Relaxed surfaces of W3Mo (Fm-3m)

Miller indices refer to the conventional cell with roughly a = 6.4 Å. A slab's termination, or an adsorbate's site, needn't be the most stable one. Unless it was free, the lattice is the bulk crystal's, which may come from another functional.

A (110) slab (4 Mo and 12 W atoms), relaxed in RPBE:
16
Lattice="4.5133 0 0 0 6.3828 0 0 0 21.5099" pbc="T T F"
W 0 0 7.446
Mo 0 3.191 7.421
W 2.257 1.584 7.455
W 2.257 4.799 7.455
Mo 2.257 0 9.63
W 0 1.593 9.616
W 2.257 3.191 9.62
W 0 4.79 9.616
W 0 0 11.89
W 2.257 1.598 11.894
Mo 0 3.191 11.88
W 2.257 4.785 11.894
Mo 2.257 0 14.089
W 0 1.608 14.055
W 2.257 3.191 14.064
W 0 4.775 14.055

A (110) slab with H added as an adsorbate (1 H, 8 Mo and 24 W atoms), relaxed in RPBE with the first 16 atoms held:
33
Lattice="4.5133 6.3828 0 -4.5133 6.3828 0 0 0 21.5099" pbc="T T F"
W 0 0 6.196
Mo 0 3.191 6.171
W -2.257 4.799 6.205
W 2.257 4.799 6.205
W 0 6.383 6.196
W -2.257 7.967 6.205
W 2.257 7.967 6.205
Mo 0 9.574 6.171
W 0 1.593 8.366
W -2.257 3.191 8.37
W 2.257 3.191 8.37
W 0 4.79 8.366
Mo -2.257 6.383 8.38
Mo 2.257 6.383 8.38
W 0 7.976 8.366
W 0 11.172 8.366
W -0.002 0.003 10.643
Mo -0.001 3.189 10.634
W -2.254 4.785 10.644
W 2.261 4.788 10.639
W 0.002 6.381 10.64
W 2.254 7.982 10.644
Mo 0.001 9.576 10.634
W -2.254 7.98 10.65
W -0.02 1.608 12.818
W -2.248 3.198 12.811
W -0.006 4.784 12.805
Mo 2.27 6.37 12.832
W 0.029 7.987 12.803
W -2.246 9.572 12.833
W -0.006 11.155 12.807
Mo -2.242 6.37 12.851
H -2.957 8.023 13.928

A (110) slab with H added as an adsorbate (1 H, 8 Mo and 24 W atoms), relaxed in RPBE with the first 16 atoms held:
33
Lattice="4.5133 6.3828 0 -4.5133 6.3828 0 0 0 21.5099" pbc="T T F"
W 0 0 6.196
Mo 0 3.191 6.171
W -2.257 4.799 6.205
W 2.257 4.799 6.205
W 0 6.383 6.196
W -2.257 7.967 6.205
W 2.257 7.967 6.205
Mo 0 9.574 6.171
W 0 1.593 8.366
W -2.257 3.191 8.37
W 2.257 3.191 8.37
W 0 4.79 8.366
Mo -2.257 6.383 8.38
Mo 2.257 6.383 8.38
W 0 7.976 8.366
W 0 11.172 8.366
Mo 0.003 3.191 10.635
W -2.258 4.783 10.646
W 2.259 4.785 10.645
W -4.511 6.382 10.639
W 0.003 6.383 10.639
W -2.254 7.98 10.645
W 2.255 7.982 10.646
Mo 0 9.574 10.63
W 0.016 1.6 12.824
W 0.016 4.782 12.824
Mo -2.264 6.393 12.836
Mo 2.25 6.372 12.836
W 0.011 7.981 12.805
W -2.232 9.574 12.811
W 2.237 9.574 12.823
W 0.011 11.167 12.805
H -0.686 3.191 13.917

A (110) slab with H added as an adsorbate (1 H, 8 Mo and 24 W atoms), relaxed in RPBE with the first 16 atoms held:
33
Lattice="4.5133 6.3828 0 -4.5133 6.3828 0 0 0 21.5099" pbc="T T F"
W 0 0 6.196
Mo 0 3.191 6.171
W -2.257 4.799 6.205
W 2.257 4.799 6.205
W 0 6.383 6.196
W -2.257 7.967 6.205
W 2.257 7.967 6.205
Mo 0 9.574 6.171
W 0 1.593 8.366
W -2.257 3.191 8.37
W 2.257 3.191 8.37
W 0 4.79 8.366
Mo -2.257 6.383 8.38
Mo 2.257 6.383 8.38
W 0 7.976 8.366
W 0 11.172 8.366
W 0 0 10.641
Mo 0.018 3.191 10.645
W -2.257 4.773 10.645
W 2.257 4.81 10.622
W 0 6.383 10.641
W -2.257 7.956 10.622
W 2.257 7.992 10.645
Mo -0.018 9.574 10.645
W -0.001 1.607 12.805
W -2.257 3.191 12.819
W -0.001 4.775 12.805
Mo -2.257 6.382 12.815
Mo 2.257 6.383 12.815
W 0.001 7.99 12.805
W 0.001 11.158 12.805
W 2.257 3.191 12.902
H 2.257 3.191 14.667

A (110) slab with OH added as an adsorbate (1 H, 8 Mo, 1 O and 24 W atoms), relaxed in RPBE with the first 16 atoms held:
34
Lattice="4.5133 6.3828 0 -4.5133 6.3828 0 0 0 21.5099" pbc="T T F"
W 0 0 6.196
Mo 0 3.191 6.171
W -2.257 4.799 6.205
W 2.257 4.799 6.205
W 0 6.383 6.196
W -2.257 7.967 6.205
W 2.257 7.967 6.205
Mo 0 9.574 6.171
W 0 1.593 8.366
W -2.257 3.191 8.37
W 2.257 3.191 8.37
W 0 4.79 8.366
Mo -2.257 6.383 8.38
Mo 2.257 6.383 8.38
W 0 7.976 8.366
W 0 11.172 8.366
Mo -0.005 3.185 10.634
W 2.255 4.783 10.632
W -0.001 6.386 10.639
W -2.247 7.987 10.63
W 2.268 7.972 10.629
Mo 0.012 9.578 10.643
W -2.256 4.784 10.667
W -4.505 6.38 10.651
W -0.018 1.643 12.799
W 0.093 4.781 12.797
Mo 2.288 6.405 12.833
W -0.012 7.95 12.795
W -2.229 9.555 12.811
W -0.065 11.157 12.828
W -2.229 3.189 12.863
Mo -2.222 6.405 12.878
O -3.003 4.74 14.288
H -3.13 4.69 15.25

A (110) slab with OH added as an adsorbate (1 H, 8 Mo, 1 O and 24 W atoms), relaxed in RPBE with the first 16 atoms held:
34
Lattice="4.5133 6.3828 0 -4.5133 6.3828 0 0 0 21.5099" pbc="T T F"
W 0 0 6.196
Mo 0 3.191 6.171
W -2.257 4.799 6.205
W 2.257 4.799 6.205
W 0 6.383 6.196
W -2.257 7.967 6.205
W 2.257 7.967 6.205
Mo 0 9.574 6.171
W 0 1.593 8.366
W -2.257 3.191 8.37
W 2.257 3.191 8.37
W 0 4.79 8.366
Mo -2.257 6.383 8.38
Mo 2.257 6.383 8.38
W 0 7.976 8.366
W 0 11.172 8.366
Mo 0.014 3.187 10.626
W 2.243 4.784 10.649
W -4.503 6.381 10.64
W -2.264 7.981 10.644
W 2.263 7.98 10.633
Mo -0.004 9.573 10.623
W -2.245 4.787 10.656
W -0.006 6.374 10.654
W 0.022 1.594 12.794
W 2.243 3.204 12.815
Mo 2.262 6.39 12.83
W 0.017 8.046 12.759
W 2.245 9.54 12.78
W 0.009 11.157 12.798
W 0.013 4.784 12.899
Mo -2.271 6.358 12.904
O -1.058 5.526 14.571
H -0.523 6.151 15.096

A (110) slab with OH added as an adsorbate (1 H, 8 Mo, 1 O and 24 W atoms), relaxed in RPBE with the first 16 atoms held:
34
Lattice="4.5133 6.3828 0 -4.5133 6.3828 0 0 0 21.5099" pbc="T T F"
W 0 0 6.196
Mo 0 3.191 6.171
W -2.257 4.799 6.205
W 2.257 4.799 6.205
W 0 6.383 6.196
W -2.257 7.967 6.205
W 2.257 7.967 6.205
Mo 0 9.574 6.171
W 0 1.593 8.366
W -2.257 3.191 8.37
W 2.257 3.191 8.37
W 0 4.79 8.366
Mo -2.257 6.383 8.38
Mo 2.257 6.383 8.38
W 0 7.976 8.366
W 0 11.172 8.366
Mo 0 3.191 10.621
W 0 6.379 10.64
W -2.256 7.981 10.64
W 2.256 7.981 10.64
Mo 0 9.574 10.622
W 0 12.759 10.631
W -2.227 4.785 10.66
W 2.227 4.785 10.66
W 0 1.589 12.777
Mo -2.262 6.396 12.82
Mo 2.262 6.396 12.82
W 0 8.008 12.77
W -2.26 9.564 12.794
W 2.26 9.564 12.794
W 0 11.152 12.795
W 0 4.76 13.082
O 0 4.916 15.008
H 0 4.098 15.535
